Relaxed structures from a DFT study of these cases:
- W on Ga's site with added H near the interface of amorphous HfO2 on amorphous InGaZnO4
- W on Ga's site near the interface of amorphous HfO2 on amorphous InGaZnO4

They can include metastable forms and reference structures, such as a clean host or a free molecule. Learned potentials proposed many of the starting structures, and made any amorphous part.

A periodic cell (Ga19HHf40In20O160WZn20, charge +4), relaxed in r2SCAN:
261
Lattice="11 0 0 0 11 0 0 0 26.3517" pbc="T T T"
O 7.807 1.059 0.056
O 5.995 8.408 0.105
In 1.675 9.326 0.245
O 4.346 5.712 0.428
O 5.139 0.094 0.468
Ga 0.802 4.354 0.733
O 3.392 8.283 0.671
In 9.463 2.179 0.888
O 10.31 5.602 0.874
Zn 5.199 2.035 0.988
O 0.177 7.961 1.137
O 7.576 9.787 1.541
Zn 6.933 7.527 1.597
O 7.139 5.457 1.667
In 4.815 9.574 1.832
In 1.856 1.059 1.901
In 9.656 9.566 1.869
O 0.715 10.303 1.871
O 0.718 2.851 1.988
O 1.792 5.374 2.011
Zn 7.215 0.596 2.088
O 3.626 2.183 2.192
Ga 8.95 5.528 2.236
In 3.597 6.606 2.183
O 8.743 7.471 2.3
O 6.565 2.424 2.363
Ga 0.631 6.802 2.51
O 9.196 3.688 2.629
O 9.2 0.895 2.662
Zn 6.143 4.225 2.824
O 5.306 7.745 2.794
O 3.194 10.471 2.839
Zn 2.916 3.799 2.903
O 1.99 7.829 3.168
O 5.833 10.856 3.447
O 4.498 4.897 3.486
O 10.425 5.951 3.65
Ga 1.633 9.625 3.578
Zn 4.241 0.983 3.686
Zn 8.133 2.462 3.793
In 0.081 3.872 3.775
O 10.283 9.297 3.939
O 1.226 0.601 4.099
O 7.641 5.959 4.52
In 9.072 7.609 4.512
In 10.185 0.386 4.567
O 1.971 3.967 4.616
In 5.751 7.087 4.724
Ga 6.818 10.333 4.879
O 7.222 8.592 5.045
O 6.844 3.224 5.056
O 3.66 6.742 5.072
O 10.214 2.618 5.171
O 8.188 0.592 5.267
O 3.779 1.776 5.394
O 2.057 9.408 5.473
In 3.656 4.696 5.581
Ga 7.293 4.783 5.894
In 2.046 0.646 6.045
Zn 5.504 2.135 6.015
Ga 3 7.986 6.184
O 6.016 0.075 6.407
O 5.647 5.519 6.377
O 9.934 7.54 6.455
O 10.958 10.759 6.494
Zn 0.393 8.819 6.653
O 4.736 8.475 6.802
Ga 10.709 3.043 6.884
Ga 7.811 0.986 7.069
O 0.15 4.749 7.378
O 8.385 4.941 7.39
Ga 9.862 6.087 7.52
O 1.831 7.428 7.489
Ga 4.877 10.153 7.495
O 1.085 1.933 7.597
O 9.27 2.177 7.748
O 6.552 2.28 7.675
O 3.271 4.226 7.653
Zn 5.614 6.96 7.709
O 3.166 10.824 7.698
Zn 1.809 5.573 8.061
O 8.44 10.708 8.269
In 10.476 0.43 8.411
Zn 2.329 2.595 8.87
In 7.905 3.468 8.894
O 7.117 7.324 8.854
O 0.674 9.614 8.875
Ga 4.375 4.466 9.237
O 4.533 6.334 9.177
Ga 2.436 9.994 9.172
O 5.636 10.472 9.165
Zn 5.667 1.436 9.28
O 10.342 6.659 9.278
In 7.595 9.202 9.327
O 4.156 2.607 9.646
O 3.728 8.79 9.812
O 6.221 4.444 9.952
O 2.422 5.248 10.02
Ga 0.018 8.289 9.996
O 7.243 1.908 10.292
O 10.385 0.937 10.393
Ga 3.181 6.991 10.386
O 2.896 0.076 10.595
O 9.078 3.937 10.585
O 9.388 9.033 10.563
Ga 9.726 5.652 10.713
In 6.343 6.472 10.662
O 1.674 2.552 10.811
O 1.533 7.825 10.985
W 4.703 9.885 11.129
O 6.256 8.913 11.167
In 8.562 0.645 11.255
Zn 0.981 0.596 11.48
Ga 1.78 4.27 11.54
O 8.306 6.487 11.536
O 5.25 0.535 11.641
In 3.615 1.95 11.672
Zn 6.913 3.328 11.689
O 0.112 5.127 11.824
O 4.533 6.744 11.76
O 3.6 4.044 12.171
In 9.994 3.206 12.436
O 3.772 9.383 12.547
O 0.661 9.948 12.549
In 9.001 8.422 12.557
O 8.154 2.116 12.807
Ga 1.454 8.317 12.906
O 8.399 10.458 12.912
O 0.024 1.538 13.079
O 6.385 4.538 13.082
Ga 3.953 5.602 13.081
O 10.79 7.477 13.31
O 2.952 1.052 13.463
O 1.329 3.901 13.521
Zn 7.934 5.706 13.53
O 2.36 6.672 13.464
H 4.814 8.095 13.618
O 9.54 4.588 13.939
O 7.79 7.538 13.874
Zn 10.541 10.728 13.851
Hf 0.443 5.71 14.121
Hf 1.531 2.094 14.44
Zn 3.437 10.308 14.372
Hf 7.652 0.91 14.506
O 4.826 8.22 14.579
O 5.828 2.087 14.845
O 4.401 5.527 14.874
O 2.071 8.876 14.93
Zn 6.788 8.491 15.028
Hf 5.867 4.156 15.091
O 9.316 10.976 15.28
O 6.689 10.408 15.414
O 0.908 0.355 15.613
O 8.515 2.353 15.696
O 7.382 5.254 15.732
Hf 3.248 7.279 15.678
O 2.858 2.727 15.843
O 0.134 2.873 15.803
O 1.75 5.763 15.836
O 10.274 6.003 15.799
Hf 9.31 4.233 16.087
O 4.175 10.766 16.102
Hf 4.564 1.695 16.488
Hf 10.146 1.246 16.606
Hf 1.043 9.65 16.797
O 5.372 3.622 16.969
O 7.183 8.126 16.98
O 10.534 8.22 17.094
O 4.479 8.106 17.187
Hf 5.763 9.828 17.217
O 2.052 7.84 17.309
Hf 0.484 6.413 17.426
Hf 1.783 3.447 17.466
O 10.882 4.329 17.608
Hf 7.077 6.079 17.829
O 10.372 10.601 17.817
O 5.73 0.988 17.931
O 8.437 4.626 17.88
Hf 8.892 8.817 18.173
O 2.237 10.335 18.199
O 9.293 1.977 18.299
O 3.448 2.405 18.316
O 0.982 1.956 18.463
O 7.641 10.363 18.508
O 2.06 5.225 18.565
O 5.762 5.299 18.983
Hf 3.326 8.571 19.027
Hf 5.195 3.339 19.116
O 8.152 7.169 19.121
O 5.003 9.811 19.088
Hf 9.823 3.774 19.304
O 10.522 6.12 19.316
Hf 2.481 0.894 19.648
Hf 9.589 0.446 19.679
O 1.475 7.881 19.78
O 9.831 9.155 19.947
Hf 6.189 0.286 19.984
O 6.768 2.545 20.1
O 4.472 1.345 20.402
O 8.523 4.751 20.442
Hf 1.308 5.848 20.38
O 0.444 0.269 20.577
O 4.078 7.495 20.565
O 2.803 10.001 20.627
O 0.376 4.065 20.697
O 9.633 2.232 20.776
O 4.239 3.998 20.751
Hf 9.176 6.618 20.931
O 8.042 0.185 20.951
Hf 0.656 9.211 21.127
O 2.207 2.107 21.307
O 5.921 9.976 21.63
Hf 7.453 3.59 21.747
Hf 4.46 5.825 21.757
O 0.016 7.052 21.773
O 7.873 7.829 21.839
Hf 0.323 2.269 21.888
O 6.397 5.295 22.115
O 2.375 5.927 22.065
Hf 4.035 2.401 22.312
Hf 4.036 9.317 22.296
Hf 7.86 9.771 22.441
O 1.983 8.714 22.628
O 10.042 9.585 22.578
O 3.903 0.283 22.842
O 6.063 2.463 22.837
O 8.816 5.548 22.81
O 4.962 7.449 23.087
O 4.031 4.328 23.226
O 8.597 2.902 23.276
O 0.555 0.832 23.447
O 0.32 3.417 23.527
Hf 7.172 6.728 23.53
Hf 1.402 6.998 23.512
O 8.456 0.093 24.038
O 7.21 8.733 24.124
O 3.188 2.164 24.292
Hf 9.6 4.412 24.376
Hf 10.342 10.439 24.415
O 3.881 9.317 24.507
O 6.052 0.315 24.551
Hf 7.205 2.016 24.598
O 10.972 6.032 24.601
O 2.86 6.387 24.729
O 5.801 5.845 24.823
Hf 4.058 0.294 24.887
O 0.532 8.628 24.911
Hf 1.134 2.084 25.008
Hf 3.925 4.356 25.207
O 8.407 6.328 25.224
Hf 4.506 7.454 25.314
O 8.159 3.605 25.647
O 5.491 3.049 25.695
Hf 7.207 10.036 25.795
O 10.735 0.813 25.93
O 10.674 3.349 25.928
Hf 10.064 7.275 25.903
O 9.237 9.255 25.931
O 2.186 3.711 26.022
O 2.321 0.411 26.12
Zn 6.817 4.913 26.204

A periodic cell (Ga19HHf40In20O160WZn20, charge +4), relaxed in r2SCAN:
261
Lattice="11 0 0 0 11 0 0 0 26.3517" pbc="T T T"
O 7.794 1.067 0.084
O 5.986 8.422 0.116
In 1.673 9.345 0.227
O 4.355 5.706 0.438
O 5.147 0.093 0.471
Ga 0.821 4.36 0.721
O 3.384 8.296 0.668
In 9.473 2.183 0.866
O 10.333 5.623 0.886
Zn 5.184 2.022 0.967
O 0.18 7.979 1.135
O 7.162 5.499 1.624
Zn 6.946 7.566 1.597
O 7.591 9.786 1.555
In 4.806 9.579 1.831
In 1.865 1.067 1.894
In 9.668 9.556 1.863
O 0.719 10.316 1.875
O 0.725 2.858 1.988
O 1.798 5.379 2.01
Zn 7.208 0.6 2.091
O 3.627 2.193 2.196
Ga 8.959 5.547 2.241
In 3.583 6.628 2.154
O 8.75 7.481 2.324
O 6.506 2.436 2.404
Ga 0.626 6.805 2.501
O 9.2 3.709 2.609
Zn 6.069 4.271 2.616
O 9.171 0.95 2.689
O 5.298 7.746 2.79
Zn 2.909 3.819 2.883
O 3.203 10.485 2.855
O 1.987 7.83 3.175
O 4.515 4.904 3.479
O 5.849 10.857 3.474
Ga 1.638 9.63 3.578
Zn 4.265 1.007 3.681
Zn 8.102 2.511 3.728
O 10.435 5.954 3.66
In 0.077 3.869 3.772
O 10.285 9.305 3.941
O 1.233 0.599 4.109
O 7.652 5.926 4.474
In 9.067 7.614 4.514
In 10.183 0.4 4.559
O 1.973 3.951 4.609
In 5.737 7.023 4.689
Ga 6.815 10.291 4.905
O 3.656 6.691 5.098
O 7.192 8.54 5.065
O 10.232 2.615 5.186
O 6.992 3.102 5.197
O 8.22 0.476 5.333
O 3.805 1.806 5.408
O 2.067 9.393 5.483
In 3.67 4.632 5.574
Ga 7.322 4.764 5.848
In 2.06 0.65 6.044
Zn 5.552 2.091 6.008
Ga 2.995 7.953 6.186
O 6.009 0.059 6.44
O 5.67 5.467 6.362
O 9.947 7.545 6.449
O 10.972 10.762 6.495
Zn 0.398 8.823 6.631
O 4.724 8.441 6.818
Ga 10.719 3.036 6.893
Ga 7.843 0.955 7.087
O 0.146 4.739 7.413
O 8.39 4.993 7.364
Ga 9.887 6.106 7.526
O 1.83 7.402 7.502
Ga 4.868 10.108 7.51
O 1.088 1.923 7.603
O 3.275 4.173 7.652
Zn 5.636 6.924 7.693
O 3.166 10.821 7.71
O 6.589 2.241 7.752
O 9.267 2.191 7.785
Zn 1.833 5.54 8.034
O 8.439 10.715 8.34
In 10.485 0.408 8.405
In 7.889 3.543 8.817
Zn 2.311 2.574 8.898
O 7.091 7.34 8.891
O 0.651 9.578 8.88
O 4.532 6.288 9.143
Zn 5.583 1.393 9.166
Ga 4.367 4.432 9.232
Ga 2.413 9.964 9.157
O 5.6 10.444 9.197
O 10.271 6.653 9.309
In 7.562 9.219 9.401
O 4.158 2.574 9.67
O 3.701 8.751 9.795
O 6.232 4.385 9.939
O 2.424 5.203 10.009
Ga 10.996 8.267 10.026
Ga 3.156 6.953 10.349
O 10.469 0.957 10.374
O 7.072 1.616 10.549
O 2.872 0.02 10.609
O 8.906 3.883 10.627
O 9.38 9.07 10.611
Ga 9.647 5.608 10.726
In 6.335 6.44 10.674
O 1.703 2.525 10.825
O 1.519 7.79 10.992
H 6.422 1.161 11.166
O 6.196 8.893 11.22
W 4.616 9.808 11.168
In 8.793 0.571 11.392
Zn 1.028 0.538 11.528
Ga 1.779 4.25 11.54
O 8.286 6.498 11.574
O 5.183 0.46 11.748
In 3.615 1.942 11.707
Zn 7.091 3.447 11.732
O 0.061 5.028 11.745
O 4.51 6.715 11.696
O 3.593 4.03 12.208
In 10.068 3.213 12.543
O 0.529 9.863 12.537
In 9.11 8.443 12.627
O 3.683 9.267 12.553
O 8.232 2.118 12.835
Ga 1.471 8.29 12.945
O 8.247 10.414 12.961
O 0.053 1.479 13.079
O 6.387 4.62 13.072
Ga 3.972 5.626 13.057
O 10.815 7.399 13.313
O 2.926 0.969 13.447
O 1.282 3.862 13.482
O 2.351 6.616 13.466
Zn 7.921 5.791 13.625
O 9.535 4.631 13.965
O 7.833 7.64 13.957
Zn 10.7 10.713 14.014
Hf 0.465 5.675 14.18
Zn 6.496 8.787 14.316
Zn 3.45 10.248 14.446
Hf 1.585 2.082 14.468
Hf 7.699 0.936 14.568
O 4.455 5.654 14.833
O 5.886 2.154 14.898
O 1.986 8.842 14.89
O 4.72 8.57 14.978
Hf 5.859 4.214 15.115
O 9.362 0.023 15.318
O 6.638 10.444 15.365
O 0.947 0.355 15.603
O 8.572 2.384 15.746
O 7.405 5.272 15.721
Hf 3.253 7.255 15.679
O 2.925 2.773 15.798
O 0.186 2.91 15.772
O 10.296 6.025 15.829
O 1.764 5.682 15.876
Hf 9.289 4.274 16.127
O 4.091 10.858 16.197
Hf 4.629 1.729 16.542
Hf 10.221 1.307 16.685
Hf 1.011 9.642 16.823
Hf 5.574 9.402 16.878
O 5.309 3.811 16.978
O 7.187 8.117 17.035
O 10.517 8.217 17.147
O 2.041 7.86 17.273
Hf 1.808 3.489 17.419
O 4.468 7.697 17.357
Hf 0.485 6.422 17.467
O 10.868 4.32 17.626
O 10.399 10.61 17.828
O 8.397 4.66 17.907
Hf 7.004 6.107 17.884
O 5.813 1.382 18.056
Hf 8.845 8.833 18.169
O 2.219 10.294 18.216
O 0.991 1.905 18.291
O 9.301 2.003 18.332
O 3.424 2.447 18.31
O 2.049 5.244 18.581
O 7.814 10.496 18.59
O 5.048 9.836 18.783
Hf 3.326 8.55 19.046
Hf 5.234 3.313 19.114
O 5.793 5.303 19.15
O 8.125 7.174 19.151
Hf 9.801 3.797 19.331
O 10.513 6.11 19.331
Hf 2.487 0.892 19.606
Hf 9.526 0.439 19.687
O 1.486 7.863 19.774
Hf 6.202 0.271 19.861
O 9.831 9.093 19.967
O 6.79 2.563 20.171
O 4.472 1.315 20.371
Hf 1.294 5.825 20.401
O 8.541 4.781 20.493
O 0.439 0.261 20.553
O 4.118 7.563 20.603
O 2.863 10.005 20.592
O 0.397 4.029 20.681
O 9.625 2.235 20.792
O 4.226 3.947 20.764
Hf 9.172 6.665 20.933
O 8 0.224 20.998
Hf 0.636 9.214 21.106
O 2.207 2.075 21.281
O 5.899 9.931 21.528
Hf 4.494 5.795 21.701
Hf 7.459 3.59 21.765
O 0.027 7.043 21.782
Hf 0.328 2.234 21.872
O 7.855 7.849 21.856
O 2.409 5.952 22.048
O 6.407 5.299 22.142
Hf 4.047 2.385 22.284
Hf 4.054 9.291 22.262
Hf 7.813 9.795 22.437
O 1.976 8.731 22.603
O 10.019 9.596 22.571
O 3.93 0.272 22.826
O 8.825 5.583 22.843
O 6.062 2.477 22.877
O 4.965 7.435 23.088
O 4.04 4.335 23.213
O 8.61 2.896 23.288
O 0.562 0.82 23.447
O 0.328 3.405 23.511
Hf 7.166 6.742 23.528
Hf 1.423 7.014 23.498
O 8.447 0.1 24.055
O 7.176 8.75 24.132
O 3.182 2.156 24.266
Hf 9.627 4.404 24.351
Hf 10.334 10.44 24.401
O 6.055 0.309 24.549
O 3.874 9.312 24.503
Hf 7.204 2.021 24.6
O 10.989 6.036 24.592
O 2.863 6.395 24.738
O 5.798 5.845 24.825
Hf 4.061 0.289 24.857
O 0.536 8.637 24.9
Hf 1.148 2.088 24.996
Hf 3.95 4.359 25.191
O 8.401 6.357 25.25
Hf 4.508 7.462 25.299
O 5.495 3.038 25.691
O 8.188 3.603 25.651
Hf 7.207 10.041 25.799
O 10.736 0.822 25.926
O 10.697 3.363 25.922
Hf 10.08 7.276 25.89
O 9.239 9.256 25.93
O 2.21 3.708 26.02
O 2.33 0.419 26.118
Zn 6.903 4.973 26.15

A periodic cell (Ga19HHf40In20O160WZn20, charge +4), relaxed in r2SCAN:
261
Lattice="11 0 0 0 11 0 0 0 26.3517" pbc="T T T"
O 7.813 1.064 0.075
O 5.989 8.414 0.105
In 1.67 9.336 0.232
O 4.34 5.707 0.427
O 5.152 0.088 0.474
Ga 0.803 4.347 0.721
O 3.384 8.291 0.669
In 9.494 2.153 0.885
O 10.319 5.603 0.867
Zn 5.193 2.023 0.971
O 0.173 7.962 1.136
O 7.59 9.777 1.545
O 7.15 5.463 1.623
Zn 6.934 7.527 1.578
In 4.815 9.568 1.833
In 1.866 1.054 1.899
In 9.662 9.536 1.869
O 0.716 10.301 1.877
O 0.704 2.835 1.977
O 1.789 5.364 2.009
Zn 7.212 0.586 2.093
O 3.626 2.186 2.192
Ga 8.952 5.523 2.224
In 3.58 6.617 2.154
O 8.735 7.457 2.311
O 6.518 2.412 2.4
Ga 0.626 6.796 2.506
O 9.197 3.688 2.605
O 9.175 0.92 2.693
Zn 6.102 4.24 2.694
O 5.299 7.729 2.781
O 3.204 10.474 2.848
Zn 2.921 3.812 2.885
O 1.989 7.819 3.172
O 4.519 4.904 3.483
O 5.849 10.835 3.467
O 10.429 5.938 3.648
Ga 1.646 9.62 3.578
Zn 4.273 0.994 3.676
Zn 8.117 2.484 3.752
In 0.077 3.856 3.767
O 10.273 9.277 3.942
O 1.226 0.582 4.106
O 7.651 5.896 4.495
In 9.056 7.585 4.511
In 10.178 0.373 4.566
O 1.973 3.946 4.598
In 5.739 6.996 4.68
Ga 6.811 10.273 4.904
O 3.656 6.695 5.103
O 7.186 8.521 5.058
O 10.223 2.598 5.17
O 6.939 3.113 5.15
O 8.214 0.467 5.334
O 3.789 1.787 5.39
O 2.066 9.386 5.481
In 3.662 4.637 5.578
Ga 7.314 4.734 5.882
In 2.056 0.638 6.04
Zn 5.516 2.091 6.033
Ga 3.001 7.955 6.198
O 6.01 0.036 6.43
O 5.662 5.46 6.361
O 9.926 7.521 6.453
O 10.962 10.738 6.491
Zn 0.39 8.797 6.617
O 4.718 8.454 6.832
Ga 10.707 3.02 6.882
Ga 7.806 0.96 7.086
O 0.151 4.726 7.37
O 8.383 4.933 7.398
Ga 9.867 6.066 7.514
O 1.817 7.397 7.497
Ga 4.872 10.124 7.525
O 1.082 1.912 7.604
O 3.268 4.164 7.646
O 6.538 2.232 7.715
Zn 5.627 6.924 7.676
O 3.171 10.84 7.71
O 9.266 2.165 7.76
Zn 1.822 5.531 8.031
In 10.484 0.411 8.395
O 8.417 10.752 8.388
Zn 2.331 2.571 8.883
In 7.881 3.457 8.886
O 7.099 7.32 8.866
O 0.666 9.592 8.862
O 4.5 6.307 9.103
Ga 4.375 4.441 9.221
Ga 2.42 9.986 9.153
O 5.616 10.437 9.207
Zn 5.644 1.396 9.3
O 10.327 6.623 9.28
In 7.57 9.19 9.358
O 4.158 2.584 9.678
O 3.705 8.77 9.788
O 6.217 4.452 9.919
O 2.429 5.197 10.004
Ga 0.033 8.249 9.967
O 7.18 1.929 10.341
Ga 3.167 6.953 10.321
O 10.418 0.919 10.384
O 2.857 0.027 10.621
O 9.015 3.903 10.635
O 9.406 9.024 10.556
Ga 9.722 5.604 10.716
In 6.36 6.448 10.662
O 1.698 2.527 10.826
O 1.538 7.788 10.968
In 8.586 0.703 11.178
O 6.22 8.899 11.229
W 4.615 9.812 11.167
Zn 0.995 0.553 11.488
Ga 1.807 4.25 11.542
O 8.337 6.499 11.547
O 5.185 0.442 11.713
In 3.623 1.937 11.709
Zn 6.982 3.377 11.695
O 4.529 6.722 11.671
O 0.12 5.069 11.799
O 3.62 4.042 12.21
H 7.163 9.904 12.377
In 10.057 3.192 12.487
In 9.219 8.382 12.542
O 0.52 9.844 12.495
O 3.659 9.266 12.553
O 7.97 10.355 12.706
O 8.234 2.046 12.812
Ga 1.537 8.308 12.916
Ga 3.974 5.655 13.044
O 0.105 1.508 13.061
O 6.449 4.583 13.066
O 10.888 7.416 13.33
O 2.969 1 13.495
O 1.343 3.873 13.52
O 2.388 6.644 13.463
Zn 7.985 5.763 13.565
O 7.981 7.625 13.917
O 9.566 4.588 13.953
Zn 10.777 10.732 13.968
Hf 0.501 5.676 14.165
Zn 3.552 10.243 14.431
Hf 7.567 1.009 14.532
Hf 1.588 2.098 14.473
O 4.49 5.687 14.82
Zn 6.721 8.548 14.788
O 5.802 2.17 14.854
O 2.042 8.879 14.905
O 4.795 8.582 15.026
O 9.288 0.045 15.086
Hf 5.869 4.24 15.091
O 6.66 10.464 15.408
O 0.892 0.348 15.592
O 8.457 2.386 15.719
O 7.416 5.297 15.699
Hf 3.292 7.304 15.698
O 0.109 2.856 15.78
O 10.299 6.011 15.808
O 2.874 2.775 15.861
O 1.782 5.736 15.86
Hf 9.312 4.261 16.106
O 4.088 10.879 16.22
Hf 10.094 1.246 16.552
Hf 4.602 1.772 16.562
Hf 1.03 9.647 16.815
O 7.176 8.127 16.927
O 5.331 3.804 16.956
Hf 5.554 9.527 16.963
O 10.525 8.223 17.115
O 2.051 7.874 17.289
Hf 0.496 6.428 17.441
O 4.474 7.784 17.404
Hf 1.796 3.474 17.495
O 10.881 4.336 17.605
O 10.352 10.613 17.745
Hf 7.019 6.095 17.842
O 8.408 4.653 17.877
O 5.808 1.367 18.05
Hf 8.848 8.837 18.142
O 2.192 10.326 18.231
O 9.309 2.002 18.256
O 3.45 2.453 18.333
O 1.002 1.977 18.481
O 7.762 10.47 18.541
O 2.05 5.251 18.591
O 5.008 9.886 18.862
Hf 5.253 3.326 19.126
O 5.805 5.303 19.101
O 8.111 7.192 19.108
Hf 3.31 8.567 19.074
Hf 9.811 3.78 19.299
O 10.504 6.125 19.307
Hf 9.552 0.445 19.642
Hf 2.495 0.907 19.649
O 1.475 7.874 19.785
Hf 6.211 0.299 19.89
O 9.838 9.14 19.917
O 6.801 2.567 20.179
O 4.483 1.336 20.404
O 8.528 4.768 20.444
Hf 1.274 5.839 20.401
O 0.43 0.26 20.566
O 4.11 7.572 20.62
O 2.842 10.016 20.621
O 9.635 2.227 20.739
O 0.366 4.054 20.698
O 4.246 3.966 20.767
Hf 9.158 6.638 20.909
O 8.033 0.204 20.959
Hf 0.627 9.224 21.118
O 2.206 2.092 21.318
O 5.908 9.954 21.551
Hf 4.474 5.809 21.726
Hf 7.473 3.619 21.776
O 10.999 7.043 21.772
O 7.867 7.841 21.842
Hf 0.313 2.243 21.87
O 2.389 5.951 22.047
O 6.395 5.316 22.128
Hf 4.055 2.396 22.301
Hf 4.051 9.304 22.28
Hf 7.827 9.788 22.423
O 1.971 8.728 22.61
O 10.024 9.585 22.566
O 3.93 0.283 22.84
O 8.8 5.534 22.811
O 6.077 2.498 22.884
O 4.964 7.444 23.098
O 4.03 4.341 23.219
O 8.646 2.87 23.258
O 0.555 0.82 23.442
O 0.34 3.405 23.513
Hf 7.164 6.741 23.532
Hf 1.41 7.013 23.5
O 8.452 0.103 24.039
O 7.189 8.752 24.118
O 3.198 2.165 24.29
Hf 9.624 4.398 24.347
Hf 10.336 10.434 24.401
O 3.874 9.316 24.506
O 6.059 0.316 24.555
Hf 7.236 2.005 24.583
O 10.976 6.031 24.582
O 2.852 6.396 24.731
O 5.796 5.848 24.824
Hf 4.066 0.29 24.874
O 0.532 8.629 24.902
Hf 1.146 2.08 24.994
Hf 3.933 4.351 25.198
O 8.404 6.355 25.222
Hf 4.501 7.456 25.302
O 8.172 3.608 25.609
O 5.499 3.063 25.711
Hf 7.209 10.036 25.797
O 10.745 0.801 25.924
O 10.681 3.34 25.917
Hf 10.071 7.269 25.886
O 9.237 9.251 25.923
O 2.192 3.707 26.02
O 2.331 0.412 26.122
Zn 6.838 4.907 26.162
